Relaxed structures: F-43m AlAs(111)A on P63mc CdS(10-10)

4 cells of AlAs(111)A on 2 of CdS(10-10), with [1-10] along [1-21-3]; the film is strained by +3.5% and −2.6% in the plane and −0.1% along its normal. The learned potential PET-MAD placed the film on the substrate, for up to three pairs of terminations. DFT then relaxed up to 6 Å on each side of the interface, with the rest of the substrate held and the rest of the film rigid, and the same atoms of each slab alone.

The interface (28 Al, 28 As, 24 Cd and 24 S atoms), relaxed in r2SCAN+rVV10:
104
Lattice="4.1492 6.7608 0 -4.1492 6.7608 0 0 0 56" pbc="T T F"
S -2.075 4.019 6.747
S 2.075 4.019 6.747
Cd -2.071 6.305 7.499
Cd 2.078 6.305 7.499
Cd 0 3.365 7.987
Cd 0 10.125 7.987
S 0.002 0.775 8.136
S 0.002 7.536 8.136
S 0 4.176 10.452
S 0 10.937 10.452
Cd 0 6.713 10.555
Cd 0 13.474 10.555
Cd -2.075 3.383 11.679
Cd 2.075 3.383 11.679
S -2.075 7.603 11.679
S 2.075 7.603 11.679
S -2.075 4.223 14.074
S 2.075 4.223 14.074
Cd -2.075 6.763 14.074
Cd 2.075 6.763 14.074
S 0 0.842 15.272
Cd 0 3.383 15.272
S 0 7.603 15.272
Cd 0 10.144 15.272
Cd 0 0.003 17.668
S 0 4.223 17.668
Cd 0 6.764 17.668
S 0 10.984 17.668
Cd -2.075 3.383 18.866
Cd 2.075 3.383 18.866
S -2.075 7.603 18.866
S 2.075 7.603 18.866
S -2.075 4.223 21.261
S 2.075 4.223 21.261
Cd -2.075 6.763 21.261
Cd 2.075 6.763 21.261
S -0.003 0.911 22.333
S 0.004 7.588 22.368
Cd 0.035 3.419 22.514
Cd -0.022 10.117 22.463
Cd -3.987 6.663 24.664
Cd -0.126 6.69 24.746
S -0.265 10.993 24.848
S 0.109 4.231 25.199
Cd 1.945 10.124 25.416
S 2.099 7.621 25.521
S -2.083 7.979 25.505
Al 0.081 4.254 27.624
Cd -0.094 10.997 27.628
Al -2.091 7.676 27.723
Al 2.126 7.634 27.799
As 2.172 9.962 28.426
As 0.003 6.561 28.461
As 0.034 13.382 28.518
As -2.17 9.906 28.561
Al -0.004 6.606 30.931
Al 2.071 10.026 30.912
Al -0.002 13.387 30.941
Al -2.107 10.01 30.973
As -0.004 8.928 31.72
As -0.029 2.168 31.763
As -2.081 5.553 31.751
As 2.072 5.556 31.757
Al -0.012 2.216 34.202
Al -2.086 5.596 34.202
Al 2.063 5.596 34.202
Al -0.012 8.976 34.202
As -0.012 4.508 35.015
As -2.086 7.889 35.015
As 2.063 7.889 35.015
As -0.012 11.269 35.015
Al -0.012 4.469 37.47
Al -2.086 7.849 37.47
Al 2.063 7.849 37.47
Al -0.012 11.23 37.47
As 2.063 3.382 38.283
As -0.012 6.762 38.283
As 4.138 6.762 38.283
As 2.063 10.142 38.283
Al -0.012 6.723 40.738
Al -2.086 10.103 40.738
Al 2.063 10.103 40.738
Al -0.012 13.483 40.738
As -0.012 2.255 41.551
As -2.086 5.635 41.551
As 2.063 5.635 41.551
As -0.012 9.015 41.551
Al -0.012 2.216 44.007
Al -2.086 5.596 44.007
Al 2.063 5.596 44.007
Al -0.012 8.976 44.007
As -2.085 7.913 44.487
As -0.008 4.517 44.898
As 2.063 7.882 44.905
As -0.016 11.278 44.9
Al -2.085 7.983 46.789
Al -0.164 4.488 47.428
Al 2.062 8.088 47.43
Al 0.136 11.247 47.431
As 2.061 3.397 48.1
As -4.025 6.914 48.068
As -0.15 6.917 48.071
As -2.088 3.466 48.493
Al -2.092 7.962 49.26

The strained slab of F-43m AlAs(111)A alone (28 Al and 28 As atoms), relaxed in r2SCAN+rVV10:
56
Lattice="4.1492 6.7608 0 -4.1492 6.7608 0 0 0 34.56" pbc="T T F"
Al -2.241 7.716 6.846
Al 2.236 7.716 6.846
Al -0.002 4.093 6.86
As -0.002 6.565 6.925
As -1.889 10.08 6.858
As 1.885 10.08 6.858
As -0.002 12.992 6.876
Al -2.073 9.988 9.336
Al 2.07 9.988 9.337
Al -0.002 13.352 9.338
Al -0.001 6.607 9.438
As -0.002 2.143 10.201
As -2.083 5.522 10.207
As 2.08 5.522 10.207
As -0.001 8.924 10.204
Al -0.001 2.187 12.658
Al -2.076 5.567 12.658
Al 2.073 5.567 12.658
Al -0.001 8.948 12.658
As -0.001 4.48 13.471
As -2.076 7.86 13.471
As 2.073 7.86 13.471
As -0.001 11.241 13.471
Al -0.001 4.441 15.926
Al -2.076 7.821 15.926
Al 2.073 7.821 15.926
Al -0.001 11.202 15.926
As -0.001 6.734 16.739
As -2.076 10.114 16.739
As 2.073 10.114 16.739
As -0.001 13.494 16.739
Al -0.001 6.694 19.194
Al -2.076 10.075 19.194
Al 2.073 10.075 19.194
Al -0.001 13.455 19.194
As -0.001 2.226 20.007
As -2.076 5.607 20.007
As 2.073 5.607 20.007
As -0.001 8.987 20.007
Al -0.001 2.187 22.463
Al -2.076 5.567 22.463
Al 2.073 5.567 22.463
Al -0.001 8.948 22.463
As -2.074 7.884 22.943
As 0.002 4.489 23.354
As 2.074 7.854 23.36
As -0.005 11.249 23.355
Al -2.075 7.955 25.245
Al -0.154 4.46 25.884
Al 2.072 8.059 25.886
Al 0.146 11.219 25.887
As -4.014 6.886 26.523
As -0.14 6.888 26.526
As -2.078 10.129 26.555
As -2.078 3.438 26.949
Al -2.081 7.934 27.715

The interface (28 Al, 28 As, 24 Cd and 24 S atoms), relaxed in r2SCAN+rVV10:
104
Lattice="4.1492 6.7608 0 -4.1492 6.7608 0 0 0 56" pbc="T T F"
S -2.075 4.019 6.607
S 2.075 4.019 6.607
Cd -2.071 6.305 7.359
Cd 2.078 6.305 7.359
Cd 0 3.365 7.847
Cd 0 10.125 7.847
S 0.002 0.775 7.996
S 0.002 7.536 7.996
S 0 4.176 10.312
S 0 10.937 10.312
Cd 0 6.713 10.415
Cd 0 13.474 10.415
Cd -2.075 3.383 11.539
Cd 2.075 3.383 11.539
S -2.075 7.603 11.539
S 2.075 7.603 11.539
S -2.075 4.223 13.935
S 2.075 4.223 13.935
Cd -2.075 6.763 13.935
Cd 2.075 6.763 13.935
S 0 0.842 15.133
Cd 0 3.383 15.133
S 0 7.603 15.133
Cd 0 10.144 15.133
Cd 0 0.003 17.528
S 0 4.223 17.528
Cd 0 6.764 17.528
S 0 10.984 17.528
Cd -2.075 3.383 18.726
Cd 2.075 3.383 18.726
S -2.075 7.603 18.726
S 2.075 7.603 18.726
S -2.075 4.223 21.121
S 2.075 4.223 21.121
Cd -2.075 6.763 21.121
Cd 2.075 6.763 21.121
Cd 0.012 3.322 22.232
Cd -0.019 10.103 22.259
S -0.011 0.784 22.414
S 0.025 7.584 22.381
S 0.211 4.564 24.369
Cd 3.917 6.469 24.688
S -0.25 10.584 24.705
Cd 0.277 7.093 24.926
Cd -1.844 3.691 25.513
Cd 1.804 3.904 26.26
S 2.457 8.044 26.272
As -2.738 5.873 26.567
S -1.471 7.803 26.652
Al 1.089 4.664 28.648
Al 2.905 8.17 28.623
Al -1.066 8.142 28.899
Al 1.055 11.78 28.879
As -1.077 3.716 29.495
As 0.986 6.971 29.562
As -0.951 10.49 29.597
As -3.25 7.288 29.682
Al -1.05 3.75 31.995
Al 1.031 7.138 32.029
Al -3.141 7.164 32.1
Al -1.028 10.52 32.05
As 1.028 2.688 32.854
As -1.047 6.069 32.854
As 3.103 6.069 32.854
As 1.028 9.449 32.854
Al 1.028 2.649 35.309
Al -1.047 6.029 35.309
Al 3.102 6.029 35.309
Al 1.028 9.41 35.309
As 1.028 4.942 36.122
As -1.047 8.322 36.122
As 3.103 8.322 36.122
As 1.028 11.703 36.122
Al 1.028 4.902 38.577
Al -1.047 8.283 38.577
Al 3.102 8.283 38.577
Al 1.028 11.663 38.577
As -1.047 3.815 39.39
As -3.121 7.195 39.39
As 1.028 7.195 39.39
As -1.047 10.576 39.39
Al -1.047 3.776 41.846
Al -3.121 7.156 41.846
Al 1.028 7.156 41.846
Al -1.047 10.536 41.846
As 1.028 2.688 42.659
As -1.047 6.069 42.659
As 3.103 6.069 42.659
As 1.028 9.449 42.659
Al 1.008 2.721 45.12
Al -1.048 6.111 45.114
Al 3.1 6.127 45.125
Al 1.043 9.481 45.12
As 1.043 5.02 45.933
As -1.049 8.436 45.925
As 3.101 8.415 45.902
As 1.01 11.779 45.931
Al -2.65 5.321 48.327
Al 0.557 5.318 48.327
Al -1.051 7.984 48.346
Al 3.098 8.459 48.362
As -1.048 3.926 49.429
As -3.159 7.401 49.392
As 1.059 7.4 49.393

The strained slab of F-43m AlAs(111)A alone (28 Al and 28 As atoms), relaxed in r2SCAN+rVV10:
56
Lattice="4.1492 6.7608 0 -4.1492 6.7608 0 0 0 35.84" pbc="T T F"
As -1.058 5.942 6.698
Al -2.86 4.949 8.263
Al 0.744 4.949 8.263
Al -1.057 7.939 8.276
As -1.059 10.485 8.77
Al 3.091 8.165 9.213
As -1.058 3.732 9.41
As -3.115 7.099 9.382
As 1 7.099 9.382
Al -1.058 10.521 11.486
Al -1.058 3.731 11.827
Al -3.141 7.131 11.808
Al 1.025 7.131 11.808
As 1.016 2.672 12.545
As -1.058 6.053 12.545
As 3.091 6.053 12.545
As 1.016 9.433 12.545
Al 1.016 2.633 15
Al -1.058 6.014 15
Al 3.091 6.014 15
Al 1.016 9.394 15
As 1.016 4.926 15.814
As -1.058 8.306 15.814
As 3.091 8.306 15.814
As 1.016 11.687 15.814
Al 1.016 4.887 18.269
Al -1.058 8.267 18.269
Al 3.091 8.267 18.269
Al 1.016 11.647 18.269
As -1.058 3.799 19.082
As -3.133 7.18 19.082
As 1.016 7.18 19.082
As -1.058 10.56 19.082
Al -1.058 3.76 21.537
Al -3.133 7.14 21.537
Al 1.016 7.14 21.537
Al -1.058 10.521 21.537
As 1.016 2.672 22.35
As -1.058 6.053 22.35
As 3.091 6.053 22.35
As 1.016 9.433 22.35
Al 0.997 2.705 24.812
Al -1.06 6.095 24.806
Al 3.089 6.111 24.817
Al 1.031 9.465 24.811
As 1.032 5.004 25.624
As -1.06 8.42 25.617
As 3.089 8.399 25.593
As 0.998 11.764 25.623
Al -2.661 5.305 28.018
Al 0.545 5.303 28.019
Al -1.063 7.968 28.038
Al 3.087 8.444 28.053
As -1.06 3.91 29.12
As -3.171 7.385 29.084
As 1.048 7.384 29.084
